Relaxed structures: amorphous Ta62B20W18

A learned potential made each cell by melting and quenching, and DFT then relaxed it at 0 K.

A cell of the glass, with its volume free (20 B, 62 Ta and 18 W atoms), relaxed in r2SCAN:
100
Lattice="11.6158 0 0 0 11.6158 0 0 0 11.6158" pbc="T T T"
B 8.032 0.408 0.073
Ta 1.029 1.685 0.054
W 8.931 5.158 0.134
Ta 7.245 2.948 0.385
B 3.409 1.318 0.453
Ta 10.641 7.214 0.469
Ta 0.424 10.201 0.622
Ta 3.433 9.208 0.758
Ta 6.314 10.305 0.843
B 4.239 11.382 0.851
Ta 9.039 9.86 1.03
Ta 6.418 7.11 1.076
B 2.638 5.245 1.344
Ta 9.986 1.251 1.534
Ta 0.045 4.521 1.462
Ta 1.518 7.333 1.59
B 7.226 4.933 1.7
W 2.535 2.986 1.925
Ta 4.937 4.666 1.852
Ta 2.315 0.035 2.183
W 4.87 1.642 2.214
W 7.422 0.965 2.25
Ta 9.23 3.712 2.439
W 10.85 8.788 2.712
B 1.316 9.559 2.757
Ta 8.745 6.407 2.886
B 11.354 6.533 2.889
Ta 3.939 7.044 2.891
Ta 6.74 8.589 3.163
B 2.934 9.119 3.185
Ta 4.774 10.559 3.18
Ta 0.495 2.449 3.553
Ta 6.804 3.3 3.637
Ta 1.822 5.189 3.603
Ta 11.43 11.351 3.55
B 9.013 8.468 3.839
Ta 8.425 10.722 3.889
Ta 4.139 3.581 4.34
Ta 6.082 5.993 4.286
B 10.349 7.336 4.307
W 10.862 4.907 4.47
Ta 2.94 1.125 4.599
Ta 9.433 1.94 4.601
Ta 1.18 7.744 4.6
B 7.286 1.138 4.655
W 2.011 10.259 4.911
B 6.444 9.874 5.162
Ta 4.459 8.611 5.312
W 5.418 0.209 5.478
B 10.033 0.042 5.597
Ta 10.434 9.466 5.554
B 11.238 2.931 5.696
B 0.883 5.732 5.744
Ta 7.751 8.038 5.675
Ta 8.285 4.938 5.762
Ta 3.358 6.129 5.923
Ta 0.581 0.795 6.133
Ta 1.739 3.722 6.283
W 5.336 4.356 6.507
W 10.578 6.94 6.475
B 2.479 8.459 6.492
Ta 7.089 2.405 6.623
Ta 8.007 11.244 6.638
W 3.848 2.131 6.989
Ta 10.685 4.514 7.311
Ta 3.198 10.894 7.327
Ta 9.833 2.052 7.458
Ta 5.948 9.51 7.573
B 8.782 6.301 7.724
W 1.349 6.449 7.744
Ta 0.539 8.952 7.708
Ta 6.271 6.477 7.818
Ta 8.869 8.68 8.005
Ta 10.499 11.118 8.014
W 5.667 0.513 8.226
Ta 3.586 8.143 8.502
B 0.906 4.42 8.641
Ta 0.818 2.104 8.755
Ta 3.401 4.922 8.789
Ta 8.261 4.353 8.869
Ta 5.643 3.121 9.105
W 10.74 6.447 9.306
Ta 7.998 1.548 9.423
B 4.787 6.547 9.522
Ta 3.266 1.402 9.644
Ta 1.382 10.815 9.671
W 7.596 10.546 9.831
Ta 4.41 10.452 10.027
W 8.37 7.083 10.115
Ta 10.449 9.227 10.143
Ta 6.075 8.323 10.184
Ta 10.538 3.4 10.39
Ta 1.399 7.958 10.389
Ta 10.29 0.396 10.584
Ta 6.182 5.291 10.74
Ta 1.451 4.995 10.834
W 5.734 0.974 11.06
Ta 3.984 3.426 11.357
W 3.73 6.566 11.447
B 2.612 11.409 11.525

A cell of the glass, with its volume free (20 B, 62 Ta and 18 W atoms), relaxed in r2SCAN:
100
Lattice="11.6264 0 0 0 11.6264 0 0 0 11.6264" pbc="T T T"
Ta 0.38 8.908 0.327
W 8.162 11.532 0.612
Ta 0.108 3.617 0.86
W 5.447 2.389 0.98
B 1.186 5.463 0.99
W 8.859 8.982 1.037
B 4.395 0.397 1.064
B 7.66 3.335 1.175
Ta 3.169 10.013 1.166
Ta 2.575 7.09 1.3
Ta 5.662 7.826 1.487
Ta 2.236 1.062 1.583
Ta 10.77 6.744 1.572
Ta 9.591 2.03 1.675
B 8.058 6.797 1.808
Ta 6.091 10.567 1.77
Ta 3.085 3.836 1.909
Ta 11.388 11.125 1.949
W 6.454 5.01 1.99
B 10.561 9.082 2.436
B 7.426 8.714 2.8
Ta 9.063 4.871 2.918
Ta 1.043 8.516 3.091
Ta 7.157 2.228 3.188
Ta 1.144 5.258 3.237
Ta 8.749 10.742 3.206
W 4.439 0.597 3.34
Ta 0.561 2.35 3.45
Ta 3.859 9.03 3.508
B 2.827 2.089 3.584
Ta 3.938 6.205 3.644
B 6.714 0.182 3.839
Ta 9.315 7.705 3.767
B 10.59 0.557 3.854
W 6.616 6.894 3.926
Ta 1.749 11.253 4.045
B 7.017 4.572 4.227
Ta 4.816 3.469 4.293
B 2.349 3.615 4.35
Ta 9.699 2.751 4.536
Ta 6.202 9.844 4.525
Ta 10.828 9.873 4.942
Ta 11.457 6.486 5.081
Ta 1.901 8.329 5.714
Ta 8.391 0.374 5.766
Ta 5.593 0.936 5.801
W 3.817 10.573 5.837
Ta 2.581 1.793 5.87
W 0.461 3.927 5.9
Ta 8.727 5.648 5.877
Ta 11.253 0.928 6.029
Ta 7.27 3.138 6.004
Ta 2.955 5.2 6.042
W 4.785 7.933 6.012
Ta 8.079 8.777 5.972
Ta 5.887 5.594 6.211
W 1.361 10.642 6.931
B 10.835 5.389 7.058
Ta 10.338 7.775 7.069
Ta 4.872 3.26 7.264
W 9.642 3.405 7.268
B 0.178 2.494 7.568
Ta 6.064 10.197 7.723
Ta 9.202 10.245 8.03
Ta 1.195 6.265 8.103
W 3.26 9.039 8.082
Ta 2.405 3.445 8.223
B 5.227 8.028 8.155
Ta 3.898 0.666 8.281
Ta 6.974 1.419 8.262
Ta 7.411 7.448 8.288
Ta 1.002 0.804 8.715
Ta 4.4 5.957 8.691
Ta 9.899 1.309 8.817
W 9.572 5.677 8.834
Ta 7.12 4.452 8.947
Ta 0.4 8.955 8.918
B 4.367 10.394 9.389
B 9.23 3.506 9.533
Ta 11.564 3.712 9.509
B 8.114 0.081 9.921
Ta 4.994 3.071 10
Ta 9.705 7.925 10.231
Ta 2.631 7.692 10.326
W 5.143 8.587 10.336
W 7.513 9.574 10.388
Ta 2.262 10.678 10.382
Ta 10.284 10.633 10.589
Ta 5.61 0.135 10.665
Ta 2.618 2.049 10.733
Ta 2.375 4.875 10.674
W 0.192 6.295 10.716
W 7.715 2.269 10.822
B 10.048 2.676 10.923
Ta 7.23 6.67 11
B 9.547 1.072 11.123
W 0.142 1.158 11.285
B 6.73 4.199 11.463
Ta 9.163 4.751 11.576
Ta 4.773 5.53 11.62

A cell of the glass, with its volume free (20 B, 62 Ta and 18 W atoms), relaxed in r2SCAN:
100
Lattice="11.6132 0 0 0 11.6132 0 0 0 11.6132" pbc="T T T"
Ta 7.633 10.923 0.015
Ta 5.403 9.186 0.079
Ta 10.533 7.709 0.17
B 6.351 1.348 0.394
Ta 0.554 0.649 0.501
Ta 8.304 2.555 0.8
Ta 1.213 3.871 0.844
Ta 3.351 7.399 0.806
Ta 7.892 7.897 1.045
B 2.769 0.657 1.213
Ta 10.011 10.031 1.244
Ta 9.802 5.04 1.27
Ta 4.229 4.633 1.509
Ta 1.035 9.21 1.526
W 4.918 11.567 1.5
B 10.64 2.818 1.643
B 7.156 0.554 1.742
B 3.642 9.479 1.75
Ta 7.033 5.08 2.322
Ta 1.145 6.517 2.273
Ta 9.427 0.64 2.475
W 3.637 2.179 2.609
Ta 5.453 7.657 2.561
B 0.032 11.118 2.695
W 6.337 2.305 2.764
W 7.01 10.15 2.836
W 0.644 1.923 2.898
B 3.363 6.293 2.851
W 2.315 11.115 2.985
B 4.68 9.899 3.08
Ta 10.116 7.357 3.232
Ta 11.272 4.612 3.284
B 5.166 3.974 3.499
B 8.899 5.289 3.619
W 9.195 3.01 3.655
Ta 2.995 8.33 3.733
W 2.506 4.269 3.768
Ta 9.22 10.178 4.437
Ta 4.837 0.076 4.473
Ta 0.493 9.12 4.453
Ta 7.607 7.188 4.576
Ta 4.673 5.882 4.661
B 9.393 0.889 4.828
Ta 2.476 1.596 4.912
Ta 11.539 0.321 4.974
W 7.312 1.298 4.968
W 5.322 9.013 5.244
W 0.289 3.201 5.288
Ta 7.142 4.297 5.262
B 6.913 10.704 5.31
Ta 4.876 2.767 5.415
Ta 0.8 6.262 5.42
Ta 9.751 5.213 5.723
Ta 10.129 8.078 6.124
Ta 2.599 10.464 6.096
Ta 9.521 2.363 6.598
Ta 2.609 4.296 6.588
Ta 3.239 7.608 6.58
B 3.672 0.885 6.726
B 0.934 8.35 6.767
B 5.078 4.476 6.959
Ta 5.894 6.887 7.046
Ta 7.515 9.134 6.998
Ta 8.72 11.466 6.996
W 5.742 0.135 7.224
Ta 1.24 1.605 7.197
B 10.898 6.251 7.445
Ta 11.516 10.424 7.37
Ta 6.723 2.59 7.622
W 11.403 4.077 7.733
W 8.549 6.553 7.936
B 3.979 5.479 8.037
Ta 1.549 6.181 8.286
Ta 4.834 9.564 8.284
Ta 4.109 2.689 8.412
Ta 2.057 9.113 8.695
Ta 8.681 3.915 8.804
Ta 11.068 8.058 8.829
Ta 2.701 0.208 8.913
B 7.093 10.581 8.89
W 6.065 5.125 8.95
Ta 10.949 0.915 9.068
Ta 4.075 7.316 9.494
Ta 8.155 1.113 9.564
Ta 1.432 3.089 9.613
Ta 6.928 8.047 9.648
Ta 9.244 9.811 9.753
Ta 10.807 5.541 9.928
Ta 5.406 0.424 10.044
B 9.131 7.394 10.002
W 3.509 4.83 10.412
W 0.222 10.175 10.511
Ta 6.066 3.363 10.848
Ta 1.371 7.319 10.815
Ta 10.514 2.891 10.866
W 8.223 5.543 10.911
B 9.869 0.233 11.147
Ta 3.461 2.137 11.318
Ta 2.924 10.453 11.329
Ta 5.748 6.263 11.56

A cell of the glass, with its volume free (20 B, 62 Ta and 18 W atoms), relaxed in r2SCAN:
100
Lattice="11.6054 0 0 0 11.6054 0 0 0 11.6054" pbc="T T T"
W 10.331 3.375 0.18
W 5.976 7.078 0.164
Ta 10.146 10.186 0.209
B 0.415 2.005 0.479
W 2.044 3.817 0.457
Ta 3.319 6.842 0.551
B 5.903 9.66 0.772
Ta 4.909 4.276 1.031
Ta 3.522 1.378 1.157
B 9.193 5.485 1.178
Ta 0.822 8.442 1.259
W 0.966 11.452 1.326
Ta 6.952 2.027 1.362
Ta 11.398 5.702 1.367
Ta 3.49 9.921 1.409
W 9.311 7.827 1.571
Ta 10.069 1.06 1.715
Ta 7.875 10.722 1.833
B 4.923 6.37 2.175
Ta 7.21 5.815 2.335
B 3.192 3.315 2.405
Ta 0.767 2.783 2.626
Ta 6.019 8.463 2.626
Ta 9.237 3.637 2.709
W 5.486 11.407 2.744
Ta 10.406 9.946 2.941
Ta 2.024 5.249 3.042
B 9.537 5.967 2.963
B 6.76 3.646 3.266
W 5 2.285 3.369
Ta 3.144 7.599 3.485
Ta 2.783 0.814 3.687
Ta 1.422 10.031 3.652
Ta 11.425 7.447 3.862
Ta 4.813 4.901 4.049
Ta 7.743 1.605 4.132
B 2.965 3.25 4.108
B 9.105 11.339 4.097
Ta 11.18 0.837 4.329
W 11.094 4.778 4.415
Ta 8.673 7.704 4.535
Ta 4.145 9.711 4.657
Ta 7.244 10.071 4.795
B 6.125 3.261 5.049
Ta 7.858 4.84 4.972
W 6.016 7.24 4.998
B 1.593 6.699 5.123
Ta 5.46 0.281 5.647
Ta 1.23 2.605 5.604
W 2.49 4.861 5.73
W 10.74 10.153 5.77
Ta 9.734 2.956 5.942
W 1.462 8.775 5.912
Ta 4.062 2.581 6.092
Ta 2.065 11.473 6.141
B 10.798 8.056 6.203
W 10.047 6.043 6.37
Ta 3.684 7.143 6.367
B 7.278 8.434 6.441
B 5.554 8.959 6.421
Ta 8.702 0.391 6.464
B 7.681 6.674 6.515
W 5.496 5.01 6.837
Ta 6.939 2.511 7.057
W 11.26 1.044 7.364
Ta 0.072 4.247 7.503
Ta 0.892 7.066 7.831
Ta 3.615 9.656 7.777
Ta 9.134 8.178 7.88
Ta 6.795 10.247 8.049
Ta 8.076 5 8.106
W 6.152 7.482 8.121
B 4.961 3.159 8.268
Ta 2.888 4.35 8.303
Ta 2.103 1.435 8.379
Ta 4.944 0.648 8.511
Ta 0.629 10.152 8.479
B 7.621 0.79 8.639
Ta 9.499 10.86 8.842
Ta 9.338 2.38 8.889
Ta 3.736 6.801 9.203
Ta 10.28 5.363 9.525
Ta 5.599 5.007 9.758
Ta 6.56 2.456 9.941
W 0.536 3.058 9.888
Ta 2.091 8.535 10.24
Ta 3.78 2.548 10.298
Ta 1.206 5.794 10.312
Ta 10.878 8.097 10.266
Ta 4.874 9.151 10.27
W 11.4 0.65 10.411
Ta 2.764 11.212 10.454
B 3.434 4.889 10.691
Ta 8.358 6.804 10.678
Ta 7.667 9.391 10.727
Ta 8.466 0.717 11.008
B 0.68 10.122 10.979
B 1.815 1.572 11.143
Ta 5.66 0.017 11.318
Ta 7.816 4.278 11.342

A cell of the glass, with its volume free (20 B, 62 Ta and 18 W atoms), relaxed in r2SCAN:
100
Lattice="11.6019 0 0 0 11.6019 0 0 0 11.6019" pbc="T T T"
Ta 7.52 6.253 0.007
Ta 11.404 0.386 0.116
B 4.293 1.497 0.237
W 6.574 1.251 0.351
W 0.639 6.071 0.483
B 10.841 7.709 0.561
Ta 2.521 11.538 0.588
Ta 2.987 8.038 0.745
Ta 5.649 3.636 0.821
Ta 0.689 3.142 0.948
W 5.053 10.54 0.882
Ta 9.628 2.428 1.273
W 3.205 3.202 1.354
Ta 8.375 11.33 1.436
W 5.112 6.085 1.458
Ta 7.192 8.741 1.633
Ta 10.379 9.631 1.742
B 10.624 4.586 1.922
Ta 8.021 4.456 2.045
B 0.797 10.706 2.038
Ta 9.725 6.757 2.251
W 0.755 8.034 2.464
B 0.169 5.674 2.712
Ta 2.558 5.813 2.75
Ta 4.415 1.323 2.753
Ta 4.747 8.344 2.83
Ta 1.693 1.078 3.089
Ta 2.931 10.188 3.055
Ta 10.557 0.636 3.27
Ta 7.568 2.064 3.283
Ta 6.205 10.924 3.336
Ta 7.238 6.626 3.443
B 2.898 3.546 3.612
Ta 5.126 4.087 3.689
Ta 0.688 3.605 3.77
B 6.688 8.81 4.138
Ta 9.037 9.109 4.074
B 8.518 11.589 4.084
Ta 9.8 4.396 4.252
Ta 0.416 10.08 4.341
Ta 0.045 6.602 4.809
W 5.021 6.562 4.809
B 9.253 6.827 4.908
Ta 2.484 8.164 5.19
Ta 5.959 1.822 5.314
Ta 7.415 4.632 5.359
Ta 2.751 5.269 5.462
W 3.025 11.342 5.475
Ta 3.099 2.5 5.624
Ta 4.932 9.396 5.615
Ta 0.603 1.162 5.713
Ta 9.18 1.866 5.781
W 7.271 10.736 5.77
Ta 7.38 7.77 6.142
Ta 10.043 10.981 6.168
B 9.32 3.848 6.535
Ta 0.151 3.969 6.532
Ta 5.142 4.29 6.78
Ta 10.347 8.355 6.831
W 9.364 5.874 7.073
Ta 0.945 10.188 7.126
Ta 1.124 6.775 7.398
Ta 5.433 0.682 7.583
B 7.005 5.739 7.578
Ta 4.653 7.074 7.619
B 8.403 9.662 7.621
B 1.521 2.651 7.795
W 2.69 0.819 7.885
W 8.2 0.387 7.952
Ta 7.441 3.294 7.968
B 11.161 5.387 8.148
Ta 3.428 9.59 8.078
W 6.135 9.668 8.091
Ta 2.981 4.435 8.246
Ta 11.37 1.232 8.498
W 9.894 3.669 8.805
Ta 7.791 7.654 8.897
B 0.399 8.603 8.859
Ta 10.234 10.155 9.173
B 8.27 5.326 9.282
B 6.784 1.38 9.581
Ta 5.781 5.384 9.584
Ta 0.731 4.401 9.724
Ta 10.594 6.865 9.723
W 1.547 10.815 9.654
Ta 4.875 2.772 9.777
Ta 2.302 7.428 9.795
Ta 4.56 11.537 10.009
Ta 9.07 1.245 10.3
Ta 2.113 2.023 10.331
Ta 7.289 10.572 10.298
B 11.147 2.503 10.584
Ta 5.282 8.298 10.613
W 7.635 3.533 10.676
B 3.25 9.649 10.709
Ta 3.146 5.166 11.195
Ta 8.972 8.554 11.237
W 9.957 4.653 11.349
W 0.583 9.069 11.262
B 9.554 10.702 11.254

A cell of the glass, with its volume free (20 B, 62 Ta and 18 W atoms), relaxed in r2SCAN:
100
Lattice="11.6279 0 0 0 11.6279 0 0 0 11.6279" pbc="T T T"
Ta 6.725 7.482 0.133
Ta 7.262 2.885 0.167
B 10.989 11.152 0.356
B 2 1.446 0.457
Ta 4.499 9.229 0.561
Ta 1.515 10.66 0.551
Ta 2.925 5.217 0.787
Ta 9.114 0.857 0.994
Ta 7.832 9.739 1.104
Ta 3.733 0.329 1.442
Ta 9.863 3.789 1.479
Ta 6.378 0.63 1.607
Ta 1.407 7.906 1.556
Ta 9.449 6.983 1.685
Ta 0.141 1.199 1.85
W 7.351 5.253 2.044
Ta 10.444 9.788 2.03
Ta 5.202 3.569 2.123
W 5.007 6.617 2.114
B 3.075 9.819 2.221
B 7.22 7.656 2.408
Ta 2.325 2.739 2.486
Ta 0.648 4.996 2.707
W 5.8 9.514 2.901
B 9.742 1.477 3.045
Ta 1.078 10.297 3.326
Ta 7.786 2.619 3.355
W 8.416 11.066 3.499
B 10.77 0.178 3.739
Ta 3.231 8.096 3.739
Ta 11.515 7.543 3.79
Ta 3.478 5.143 3.889
Ta 9.368 5.272 4.103
Ta 3.351 11.381 4.073
W 10.998 2.939 4.162
Ta 8.667 8.3 4.328
Ta 6.08 0.282 4.465
Ta 4.27 2.473 4.492
Ta 6.115 7.264 4.502
Ta 6.371 4.541 4.854
B 6.889 9.699 4.872
B 11.5 5.129 4.966
W 9.278 1.175 5.323
Ta 10.572 10.052 5.295
Ta 0.88 0.733 5.371
W 1.737 6.277 5.568
Ta 4.688 9.715 5.607
W 1.666 9.168 5.729
B 8.264 3.609 5.826
Ta 1.577 3.581 5.857
B 2.811 11.045 6.227
B 11.04 2.105 6.362
W 8.276 6.193 6.405
Ta 6.446 1.999 6.494
Ta 10.966 7.107 6.461
Ta 4.146 7.194 6.643
B 6.14 6.047 6.742
Ta 7.757 10.945 6.704
W 10.304 4.18 6.754
Ta 4.474 4.253 6.824
Ta 3.354 1.517 6.942
W 6.632 8.444 6.926
B 2.606 5.508 7.415
B 11.565 9.281 7.424
W 10.485 11.396 7.684
Ta 9.015 2.085 7.87
Ta 9.291 8.675 7.901
Ta 1.467 10.995 7.983
Ta 4.734 10.958 8.026
Ta 7.31 4.265 8.101
Ta 1.862 7.974 8.109
W 0.57 2.208 8.18
B 6.675 0.456 8.472
Ta 0.608 5.237 8.577
W 9.642 5.941 8.791
Ta 2.733 3.56 8.936
Ta 7.006 6.813 8.987
Ta 5.411 2.394 9.109
B 11.303 7.428 9.085
Ta 3.882 5.812 9.328
Ta 4.698 8.334 9.442
Ta 7.129 9.652 9.544
B 9.405 10.374 9.5
Ta 2.687 1.086 9.896
Ta 11.535 9.56 10.001
Ta 9.927 3.334 10.142
Ta 2.94 10.131 10.104
Ta 8.122 0.619 10.167
Ta 11.105 0.759 10.168
B 1.801 5.209 10.472
Ta 5.403 0.047 10.642
W 9.344 8.089 10.629
Ta 2.05 7.478 10.709
W 8.404 5.387 11.105
B 9.568 10.503 11.242
W 5.651 5.015 11.288
Ta 11.254 5.948 11.28
Ta 0.94 3.294 11.352
B 4.382 6.95 11.478
W 4.054 2.647 11.587
